Relaxed point defects in SrRe2W4N9 (Amm2)

Each is one defect in a periodic cell, named by the atoms that it adds and removes. Nearby atoms may have rearranged, and its site needn't be the most stable one. Unless it was free, the lattice is the bulk crystal's, which may come from another functional.

One interstitial He atom (HeN27Re6Sr3W12), relaxed in r2SCAN with the lattice free:
49
Lattice="0 4.2988 -7.433 0 -0.0004 -14.8663 -9.259 0 0" pbc="T T T"
Re -6.015 4.297 -20.644
Re -3.244 4.297 -20.644
N -7.255 4.297 -19
N -2.004 4.297 -19
W -6.082 2.86 -18.175
W -3.177 2.86 -18.175
Sr 0 4.282 -17.327
N -4.629 2.842 -16.538
N -7.252 2.87 -16.515
N -2.007 2.87 -16.515
W -6.08 1.434 -15.696
W -3.179 1.434 -15.696
Re -6.012 4.296 -15.689
Re -3.247 4.296 -15.689
Sr 0 0.01 -14.843
N -4.629 1.451 -14.059
N -7.252 1.426 -14.038
N -2.007 1.426 -14.038
N -7.253 4.297 -14.047
N -4.629 4.298 -14.006
N -2.006 4.297 -14.047
W -6.08 2.861 -13.22
W -3.179 2.861 -13.22
N -4.629 2.845 -11.581
N -7.248 2.872 -11.566
N -2.011 2.872 -11.566
N -4.629 0 -11.528
W -6.083 1.435 -10.742
W -3.176 1.435 -10.742
Re -6.015 4.298 -10.734
Re -3.244 4.298 -10.734
He 0 2.83 -9.891
N -7.248 1.418 -9.081
N -2.011 1.418 -9.081
N -4.629 1.452 -9.105
N -4.629 4.296 -9.051
W -6.082 2.86 -8.264
W -3.177 2.86 -8.264
N -4.629 2.843 -6.628
N -7.254 2.871 -6.605
N -2.005 2.871 -6.605
W -6.082 1.435 -5.786
W -3.177 1.435 -5.786
Sr 0 0.002 -4.96
N -7.254 1.424 -4.128
N -2.005 1.424 -4.128
N -4.629 1.452 -4.148
N -7.25 0.002 -1.651
N -2.009 0.002 -1.651
